Relaxed structures from a DFT study of Hf(NMe2)4 adsorbed on bare Ni(111)

They can include metastable forms and reference structures, such as a clean host or a free molecule. Learned potentials proposed many of the starting structures, and made any amorphous part.

A slab (C8H24HfN4Ni64, net moment 49.1 μB), relaxed in r2SCAN+rVV10 with the first 32 atoms held:
101
Lattice="9.8011 0 0 -4.9006 8.488 0 0 0 30" pbc="T T F"
Ni 0 1.415 5
Ni 2.45 1.415 5
Ni 4.901 1.415 5
Ni 7.351 1.415 5
Ni -1.225 3.537 5
Ni 1.225 3.537 5
Ni 3.675 3.537 5
Ni 6.126 3.537 5
Ni -2.45 5.659 5
Ni 0 5.659 5
Ni 2.45 5.659 5
Ni 4.901 5.659 5
Ni -3.675 7.781 5
Ni -1.225 7.781 5
Ni 1.225 7.781 5
Ni 3.675 7.781 5
Ni 1.225 0.707 7.001
Ni 3.675 0.707 7.001
Ni 6.126 0.707 7.001
Ni 8.576 0.707 7.001
Ni 0 2.829 7.001
Ni 2.45 2.829 7.001
Ni 4.901 2.829 7.001
Ni 7.351 2.829 7.001
Ni -1.225 4.951 7.001
Ni 1.225 4.951 7.001
Ni 3.675 4.951 7.001
Ni 6.126 4.951 7.001
Ni -2.45 7.073 7.001
Ni 0 7.073 7.001
Ni 2.45 7.073 7.001
Ni 4.901 7.073 7.001
Ni -1.212 2.139 9.014
Ni 1.236 2.113 8.982
Ni 3.689 2.11 8.983
Ni 6.14 2.112 8.985
Ni -2.418 4.235 9.007
Ni -0.006 4.234 9.009
Ni 2.457 4.237 8.981
Ni 4.921 4.237 8.983
Ni -3.656 6.355 8.971
Ni -1.211 6.37 9.007
Ni 1.23 6.355 8.971
Ni 3.688 6.355 8.99
Ni -4.886 8.482 8.987
Ni -2.423 8.466 9.015
Ni -0.004 8.465 9.019
Ni 2.459 8.484 8.991
Ni -2.438 5.648 10.942
Ni 0.033 5.648 10.947
Ni 0.028 1.385 10.957
Ni 2.475 1.415 10.957
Ni 4.917 1.415 10.959
Ni 7.366 1.386 10.961
Ni 1.266 3.53 10.952
Ni 3.697 3.53 10.968
Ni 6.128 3.535 10.959
Ni 2.473 5.643 10.97
Ni 4.919 5.644 10.97
Ni -3.679 7.757 10.95
Ni 1.268 7.754 10.959
Ni 3.695 7.763 10.973
Ni -1.2 3.536 11.209
Ni -1.212 7.753 11.223
H 7.402 1.607 13.224
N -1.193 3.362 13.185
N -1.216 7.918 13.201
H 4.904 1.172 13.265
H -0.02 1.594 13.347
H 5.421 6.332 13.336
H 2.531 1.209 13.377
H 0.905 3.111 13.352
H 6.508 3.149 13.378
H 1.957 4.99 13.364
Hf -1.216 5.641 13.399
H 0.886 8.111 13.39
H -3.311 8.192 13.371
C 4.868 0.143 13.677
C 2.523 0.154 13.713
C -0.024 2.647 13.691
C 7.432 2.631 13.652
C 5.546 5.9 14.336
H 4.902 5.006 14.38
C 1.813 5.393 14.372
H 2.444 6.294 14.449
N -2.874 5.564 14.596
N 0.424 5.705 14.622
H 7.454 2.511 14.745
H 2.522 0.157 14.815
H 4.851 0.242 14.772
H -0.021 2.637 14.792
H 2.205 4.655 15.092
H 5.154 6.624 15.069
C -2.752 4.956 15.909
C 0.275 6.281 15.946
H 6.339 4.124 16.024
H -1.749 4.554 16.074
H -0.734 6.673 16.101
H 0.977 7.115 16.093
H 0.477 5.545 16.739
H -2.964 5.676 16.715

A slab (C8H24HfN4Ni64, net moment 49 μB), relaxed in r2SCAN+rVV10 with the first 32 atoms held:
101
Lattice="9.8011 0 0 -4.9006 8.488 0 0 0 30" pbc="T T F"
Ni 0 1.415 5
Ni 2.45 1.415 5
Ni 4.901 1.415 5
Ni 7.351 1.415 5
Ni -1.225 3.537 5
Ni 1.225 3.537 5
Ni 3.675 3.537 5
Ni 6.126 3.537 5
Ni -2.45 5.659 5
Ni 0 5.659 5
Ni 2.45 5.659 5
Ni 4.901 5.659 5
Ni -3.675 7.781 5
Ni -1.225 7.781 5
Ni 1.225 7.781 5
Ni 3.675 7.781 5
Ni 1.225 0.707 7.001
Ni 3.675 0.707 7.001
Ni 6.126 0.707 7.001
Ni 8.576 0.707 7.001
Ni 0 2.829 7.001
Ni 2.45 2.829 7.001
Ni 4.901 2.829 7.001
Ni 7.351 2.829 7.001
Ni -1.225 4.951 7.001
Ni 1.225 4.951 7.001
Ni 3.675 4.951 7.001
Ni 6.126 4.951 7.001
Ni -2.45 7.073 7.001
Ni 0 7.073 7.001
Ni 2.45 7.073 7.001
Ni 4.901 7.073 7.001
Ni 4.928 0.006 8.979
Ni -1.211 2.115 8.984
Ni 1.24 2.117 8.975
Ni 3.701 2.094 9.017
Ni 6.119 2.101 9.028
Ni -2.44 4.234 8.973
Ni 2.461 4.236 8.982
Ni 4.917 4.235 8.981
Ni 0.014 4.261 9.028
Ni -1.208 6.342 8.976
Ni -3.652 6.38 9.017
Ni 1.215 6.357 9.017
Ni 3.689 6.361 8.981
Ni -4.866 8.47 9.024
Ni -2.453 8.483 8.982
Ni 2.467 8.478 8.973
Ni -1.2 7.765 10.835
Ni 2.456 1.414 10.94
Ni -2.437 5.625 10.937
Ni 1.272 7.778 10.938
Ni 0.017 1.415 10.96
Ni 7.388 1.402 10.964
Ni -1.21 3.513 10.961
Ni 1.25 3.531 10.958
Ni 3.696 3.534 10.959
Ni 6.142 3.524 10.956
Ni 2.482 5.643 10.96
Ni 4.914 5.641 10.961
Ni 3.703 7.762 10.957
Ni -0.005 5.696 11.249
Ni 4.903 1.359 11.254
Ni -3.605 7.762 11.256
N 4.777 1.214 13.291
H -1.724 4.528 13.334
N -0.093 5.878 13.296
H 1.846 6.725 13.343
N -3.404 7.778 13.293
Hf -1.205 7.786 13.348
H 4.662 3.325 13.417
H 6.658 0.266 13.53
H 9.474 0.35 13.464
H 1.113 1.367 13.496
H 3.101 2.506 13.477
H 6.392 5.669 13.517
H -0.154 3.786 13.607
H 1.807 4.98 13.551
H 6.696 2.015 13.703
H 4.811 6.421 13.673
C 0.709 0.407 13.831
C 4.142 2.436 13.807
C -0.759 4.677 13.826
C 1.285 5.912 13.811
C 6.1 1.118 13.925
C 5.878 6.549 13.911
H 0.68 0.384 14.927
H 4.185 2.475 14.902
H -0.923 4.726 14.909
H 1.327 6.039 14.899
H 6.002 1.012 15.015
H 6.001 6.581 15.003
H 2.659 1.055 15.374
N -1.162 7.717 15.437
C 3.08 0.348 16.088
H -0.14 5.987 16.089
C -0.657 6.856 16.481
H 2.255 0.009 16.735
H 3.778 0.91 16.73
H -1.472 6.493 17.128
H 0.049 7.393 17.136

A slab (C8H24HfN4Ni64, net moment 38.6 μB), relaxed in rev-vdW-DF2 with the first 32 atoms held:
101
Lattice="9.8913 0 0 -4.9457 8.5661 0 0 0 30.276" pbc="T T F"
Ni 0 1.428 5.046
Ni 2.472 1.428 5.046
Ni 4.946 1.428 5.046
Ni 7.419 1.428 5.046
Ni -1.236 3.57 5.046
Ni 1.236 3.57 5.046
Ni 3.709 3.57 5.046
Ni 6.182 3.57 5.046
Ni -2.473 5.711 5.046
Ni 0 5.711 5.046
Ni 2.473 5.711 5.046
Ni 4.946 5.711 5.046
Ni -3.709 7.853 5.046
Ni -1.236 7.853 5.046
Ni 1.236 7.853 5.046
Ni 3.709 7.853 5.046
Ni 1.236 0.714 7.065
Ni 3.709 0.714 7.065
Ni 6.182 0.714 7.065
Ni 8.655 0.714 7.065
Ni 0 2.855 7.065
Ni 2.472 2.855 7.065
Ni 4.946 2.855 7.065
Ni 7.419 2.855 7.065
Ni -1.236 4.997 7.065
Ni 1.236 4.997 7.065
Ni 3.709 4.997 7.065
Ni 6.182 4.997 7.065
Ni -2.473 7.138 7.065
Ni 0 7.138 7.065
Ni 2.473 7.138 7.065
Ni 4.946 7.138 7.065
Ni 1.242 2.135 9.063
Ni 3.714 2.139 9.064
Ni 6.187 2.136 9.065
Ni -1.231 2.16 9.102
Ni -2.445 4.271 9.105
Ni -0.017 4.272 9.104
Ni 2.472 4.281 9.066
Ni 4.958 4.281 9.068
Ni -3.702 6.418 9.059
Ni -1.232 6.44 9.104
Ni 1.239 6.417 9.062
Ni 3.714 6.42 9.073
Ni -2.451 8.549 9.107
Ni -0.012 8.548 9.108
Ni -4.94 8.565 9.067
Ni 2.474 8.565 9.069
Ni 0.011 1.411 11.048
Ni 2.481 1.436 11.047
Ni 4.946 1.435 11.048
Ni 7.42 1.412 11.048
Ni 1.258 3.569 11.05
Ni 3.716 3.572 11.066
Ni 6.172 3.573 11.057
Ni -2.478 5.707 11.06
Ni 0.014 5.708 11.064
Ni 2.478 5.705 11.067
Ni 4.949 5.706 11.067
Ni -3.724 7.837 11.05
Ni 1.259 7.833 11.057
Ni 3.713 7.845 11.069
Ni -1.227 3.567 11.358
Ni -1.237 7.84 11.362
N -1.22 3.4 13.326
N -1.239 7.984 13.331
H 7.463 1.638 13.422
H 5.511 6.374 13.418
H 4.941 1.158 13.456
H -0.055 1.621 13.542
H 0.89 3.137 13.488
H 6.558 3.187 13.521
H 1.886 5.088 13.455
Hf -1.251 5.691 13.536
H 0.878 8.162 13.521
H -3.344 8.286 13.499
H 2.575 1.216 13.561
C 4.903 0.112 13.833
C 7.488 2.678 13.819
C 2.546 0.147 13.864
C -0.046 2.689 13.851
C 5.608 5.973 14.442
H 4.945 5.085 14.506
C 1.765 5.448 14.492
H 2.405 6.349 14.598
N -2.909 5.623 14.747
N 0.378 5.755 14.788
H 4.879 0.162 14.94
H 7.518 2.605 14.924
H 2.548 0.105 14.973
H -0.045 2.724 14.961
H 5.211 6.736 15.147
H 2.171 4.67 15.174
C -2.827 5.04 16.078
C 0.26 6.288 16.137
H 6.336 4.212 16.191
H -1.827 4.63 16.284
H -0.75 6.677 16.334
H 0.973 7.122 16.294
H 0.487 5.52 16.904
H -3.059 5.785 16.867

A slab (C8H24HfN4Ni64, net moment 38.9 μB), relaxed in vdW-DF2 with the first 32 atoms held:
101
Lattice="10.2343 0 0 -5.1172 8.8632 0 0 0 31.326" pbc="T T F"
Ni 0 1.478 5.221
Ni 2.558 1.478 5.221
Ni 5.118 1.478 5.221
Ni 7.676 1.478 5.221
Ni -1.279 3.693 5.221
Ni 1.279 3.693 5.221
Ni 3.837 3.693 5.221
Ni 6.397 3.693 5.221
Ni -2.558 5.909 5.221
Ni 0 5.909 5.221
Ni 2.558 5.909 5.221
Ni 5.118 5.909 5.221
Ni -3.837 8.125 5.221
Ni -1.279 8.125 5.221
Ni 1.279 8.125 5.221
Ni 3.837 8.125 5.221
Ni 1.279 0.738 7.31
Ni 3.837 0.738 7.31
Ni 6.397 0.738 7.31
Ni 8.955 0.738 7.31
Ni 0 2.954 7.31
Ni 2.558 2.954 7.31
Ni 5.118 2.954 7.31
Ni 7.676 2.954 7.31
Ni -1.279 5.17 7.31
Ni 1.279 5.17 7.31
Ni 3.837 5.17 7.31
Ni 6.397 5.17 7.31
Ni -2.558 7.386 7.31
Ni 0 7.386 7.31
Ni 2.558 7.386 7.31
Ni 5.118 7.386 7.31
Ni 0.003 0 9.374
Ni 7.672 -0.001 9.377
Ni -1.278 2.245 9.419
Ni 1.277 2.214 9.37
Ni 3.839 2.215 9.371
Ni 6.4 2.215 9.373
Ni -2.529 4.427 9.435
Ni -0.027 4.428 9.431
Ni 2.552 4.433 9.374
Ni 5.128 4.432 9.376
Ni -3.825 6.638 9.378
Ni 1.269 6.639 9.38
Ni 3.839 6.645 9.383
Ni -1.279 6.667 9.441
Ni -2.535 8.846 9.425
Ni -0.021 8.845 9.426
Ni 0.005 1.463 11.418
Ni 2.56 1.495 11.417
Ni 5.11 1.494 11.417
Ni 7.67 1.465 11.417
Ni 1.295 3.698 11.424
Ni 3.838 3.703 11.444
Ni 6.378 3.701 11.434
Ni 2.556 5.908 11.443
Ni 5.115 5.908 11.443
Ni -3.859 8.114 11.424
Ni 1.296 8.111 11.433
Ni 3.835 8.121 11.447
Ni -2.56 5.911 11.487
Ni -0.002 5.913 11.488
Ni -1.275 3.687 11.851
Ni -1.286 8.13 11.854
N -1.265 3.567 13.896
N -1.29 8.243 13.899
H 1.863 5.266 14.028
H 5.804 6.582 14.01
H 5.065 1.128 14.079
H 7.746 1.809 14.074
H 0.85 3.262 14.053
H 6.848 3.342 14.101
Hf -1.286 5.905 14.115
H 0.834 8.453 14.099
H -3.401 8.569 14.061
H 2.686 1.179 14.186
H -0.106 1.779 14.179
C 2.647 0.112 14.449
C 5.037 0.085 14.424
C -0.077 2.846 14.443
C 7.767 2.851 14.422
C 5.888 6.202 15.03
H 5.229 5.322 15.106
C 1.769 5.63 15.052
H 2.416 6.517 15.146
N -2.955 5.847 15.356
N 0.371 5.963 15.374
H 2.635 0.031 15.546
H 5.015 0.1 15.523
H 7.792 2.832 15.52
H -0.062 2.926 15.54
H 2.165 4.856 15.729
H 5.497 6.971 15.715
C -2.893 5.292 16.722
C 0.291 6.499 16.746
H 6.614 4.476 16.844
H -1.905 4.89 16.946
H 1.008 7.321 16.885
H -0.704 6.888 16.967
H 0.53 5.727 17.493
H -3.131 6.058 17.477

A slab (Ni64, net moment 39.7 μB), relaxed in rev-vdW-DF2 with the first 32 atoms held:
64
Lattice="9.8913 0 0 -4.9457 8.5661 0 0 0 30.276" pbc="T T F"
Ni 0 1.428 5.046
Ni 2.472 1.428 5.046
Ni 4.946 1.428 5.046
Ni 7.419 1.428 5.046
Ni -1.236 3.57 5.046
Ni 1.236 3.57 5.046
Ni 3.709 3.57 5.046
Ni 6.182 3.57 5.046
Ni -2.473 5.711 5.046
Ni 0 5.711 5.046
Ni 2.473 5.711 5.046
Ni 4.946 5.711 5.046
Ni -3.709 7.853 5.046
Ni -1.236 7.853 5.046
Ni 1.236 7.853 5.046
Ni 3.709 7.853 5.046
Ni 1.236 0.714 7.065
Ni 3.709 0.714 7.065
Ni 6.182 0.714 7.065
Ni 8.655 0.714 7.065
Ni 0 2.855 7.065
Ni 2.472 2.855 7.065
Ni 4.946 2.855 7.065
Ni 7.419 2.855 7.065
Ni -1.236 4.997 7.065
Ni 1.236 4.997 7.065
Ni 3.709 4.997 7.065
Ni 6.182 4.997 7.065
Ni -2.473 7.138 7.065
Ni 0 7.138 7.065
Ni 2.473 7.138 7.065
Ni 4.946 7.138 7.065
Ni -1.231 2.138 9.079
Ni 1.242 2.138 9.079
Ni 3.715 2.139 9.079
Ni 6.187 2.138 9.079
Ni -2.467 4.28 9.079
Ni 0.005 4.279 9.079
Ni 2.478 4.28 9.079
Ni 4.951 4.28 9.079
Ni -3.704 6.421 9.079
Ni -1.231 6.421 9.079
Ni 1.242 6.421 9.079
Ni 3.715 6.421 9.079
Ni -4.94 8.563 9.079
Ni -2.468 8.563 9.079
Ni 0.005 8.563 9.08
Ni 2.479 8.563 9.079
Ni 0.006 1.424 11.076
Ni 2.479 1.424 11.076
Ni 4.952 1.424 11.076
Ni 7.425 1.424 11.076
Ni -1.23 3.565 11.076
Ni 1.243 3.565 11.076
Ni 3.716 3.566 11.076
Ni 6.188 3.566 11.076
Ni -2.467 5.707 11.076
Ni 0.007 5.707 11.076
Ni 2.479 5.707 11.076
Ni 4.952 5.707 11.076
Ni -3.703 7.849 11.076
Ni -1.23 7.849 11.076
Ni 1.243 7.849 11.076
Ni 3.716 7.849 11.076

A slab (Ni64, net moment 39.8 μB), relaxed in vdW-DF2 with the first 32 atoms held:
64
Lattice="10.2343 0 0 -5.1172 8.8632 0 0 0 31.326" pbc="T T F"
Ni 0 1.478 5.221
Ni 2.558 1.478 5.221
Ni 5.118 1.478 5.221
Ni 7.676 1.478 5.221
Ni -1.279 3.693 5.221
Ni 1.279 3.693 5.221
Ni 3.837 3.693 5.221
Ni 6.397 3.693 5.221
Ni -2.558 5.909 5.221
Ni 0 5.909 5.221
Ni 2.558 5.909 5.221
Ni 5.118 5.909 5.221
Ni -3.837 8.125 5.221
Ni -1.279 8.125 5.221
Ni 1.279 8.125 5.221
Ni 3.837 8.125 5.221
Ni 1.279 0.738 7.31
Ni 3.837 0.738 7.31
Ni 6.397 0.738 7.31
Ni 8.955 0.738 7.31
Ni 0 2.954 7.31
Ni 2.558 2.954 7.31
Ni 5.118 2.954 7.31
Ni 7.676 2.954 7.31
Ni -1.279 5.17 7.31
Ni 1.279 5.17 7.31
Ni 3.837 5.17 7.31
Ni 6.397 5.17 7.31
Ni -2.558 7.386 7.31
Ni 0 7.386 7.31
Ni 2.558 7.386 7.31
Ni 5.118 7.386 7.31
Ni -1.277 2.214 9.393
Ni 1.282 2.214 9.393
Ni 3.84 2.215 9.393
Ni 6.399 2.214 9.393
Ni -2.556 4.43 9.393
Ni 0.002 4.43 9.393
Ni 2.561 4.43 9.393
Ni 5.12 4.43 9.393
Ni -3.836 6.646 9.393
Ni -1.277 6.646 9.392
Ni 1.282 6.646 9.393
Ni 3.84 6.646 9.392
Ni -5.115 8.862 9.393
Ni -2.556 8.862 9.393
Ni 0.002 8.862 9.393
Ni 2.561 8.862 9.393
Ni 0.002 1.476 11.46
Ni 2.561 1.476 11.46
Ni 5.119 1.476 11.46
Ni 7.678 1.476 11.46
Ni -1.277 3.691 11.46
Ni 1.282 3.691 11.46
Ni 3.84 3.692 11.46
Ni 6.399 3.692 11.46
Ni -2.557 5.908 11.46
Ni 0.002 5.908 11.46
Ni 2.561 5.908 11.46
Ni 5.119 5.908 11.46
Ni -3.836 8.123 11.46
Ni -1.277 8.123 11.46
Ni 1.282 8.123 11.46
Ni 3.84 8.123 11.46

A slab (Ni64, net moment 39.7 μB), relaxed in vdW-DF2 with the first 32 atoms held:
64
Lattice="10.2343 0 0 -5.1172 8.8632 0 0 0 31.326" pbc="T T F"
Ni 0 1.478 5.221
Ni 2.558 1.478 5.221
Ni 5.118 1.478 5.221
Ni 7.676 1.478 5.221
Ni -1.279 3.693 5.221
Ni 1.279 3.693 5.221
Ni 3.837 3.693 5.221
Ni 6.397 3.693 5.221
Ni -2.558 5.909 5.221
Ni 0 5.909 5.221
Ni 2.558 5.909 5.221
Ni 5.118 5.909 5.221
Ni -3.837 8.125 5.221
Ni -1.279 8.125 5.221
Ni 1.279 8.125 5.221
Ni 3.837 8.125 5.221
Ni 1.279 0.738 7.31
Ni 3.837 0.738 7.31
Ni 6.397 0.738 7.31
Ni 8.955 0.738 7.31
Ni 0 2.954 7.31
Ni 2.558 2.954 7.31
Ni 5.118 2.954 7.31
Ni 7.676 2.954 7.31
Ni -1.279 5.17 7.31
Ni 1.279 5.17 7.31
Ni 3.837 5.17 7.31
Ni 6.397 5.17 7.31
Ni -2.558 7.386 7.31
Ni 0 7.386 7.31
Ni 2.558 7.386 7.31
Ni 5.118 7.386 7.31
Ni -0.001 0 9.393
Ni 2.558 0 9.393
Ni 5.117 0 9.392
Ni 7.675 0 9.393
Ni -1.28 2.216 9.393
Ni 1.279 2.216 9.393
Ni 3.837 2.216 9.393
Ni 6.396 2.216 9.393
Ni -2.559 4.432 9.392
Ni -0.001 4.431 9.393
Ni 2.558 4.432 9.393
Ni 5.116 4.432 9.393
Ni -3.839 6.647 9.393
Ni -1.28 6.647 9.392
Ni 1.279 6.647 9.393
Ni 3.837 6.647 9.393
Ni -0.003 1.479 11.46
Ni 2.555 1.479 11.46
Ni 5.114 1.479 11.46
Ni 7.673 1.479 11.461
Ni -1.283 3.695 11.459
Ni 1.276 3.695 11.46
Ni 3.835 3.695 11.461
Ni 6.393 3.695 11.46
Ni -2.562 5.91 11.46
Ni -0.003 5.91 11.46
Ni 2.555 5.91 11.461
Ni 5.114 5.91 11.461
Ni -3.841 8.126 11.46
Ni -1.282 8.126 11.458
Ni 1.276 8.126 11.46
Ni 3.835 8.126 11.461
